Relaxed structures from a DFT study of gaseous AlCl(NCO); name: chloro(isocyanato)aluminium

They can include metastable forms and fragments. An ion may have rearranged or come apart. Learned potentials proposed many of the starting structures.

The neutral form of AlCl(NCO) (1 Al, 1 C, 1 Cl, 1 N and 1 O atoms, doublet), relaxed in ωB97X-D3(BJ):
5
pbc="F F F"
Al 0.145 0.284 1.513
Cl 1.971 1.206 1.98
O -1.248 -0.896 -2.13
C -0.719 -0.504 -1.168
N -0.149 -0.091 -0.195

The cation of AlCl(NCO) (1 Al, 1 C, 1 Cl, 1 N and 1 O atoms, charge +1, singlet), relaxed in ωB97X-D3(BJ):
5
pbc="F F F"
Al 0.46 0.361 1.183
Cl 1.152 0.901 2.974
O -0.947 -0.742 -2.432
C -0.547 -0.428 -1.409
N -0.119 -0.092 -0.316

The anion of AlCl(NCO) (1 Al, 1 C, 1 Cl, 1 N and 1 O atoms, charge -1, singlet), relaxed in ωB97X-D3(BJ):
5
pbc="F F F"
Al 0.023 0.119 1.761
Cl 1.916 1.369 1.664
O -1.122 -0.881 -2.163
C -0.651 -0.499 -1.137
N -0.166 -0.108 -0.125
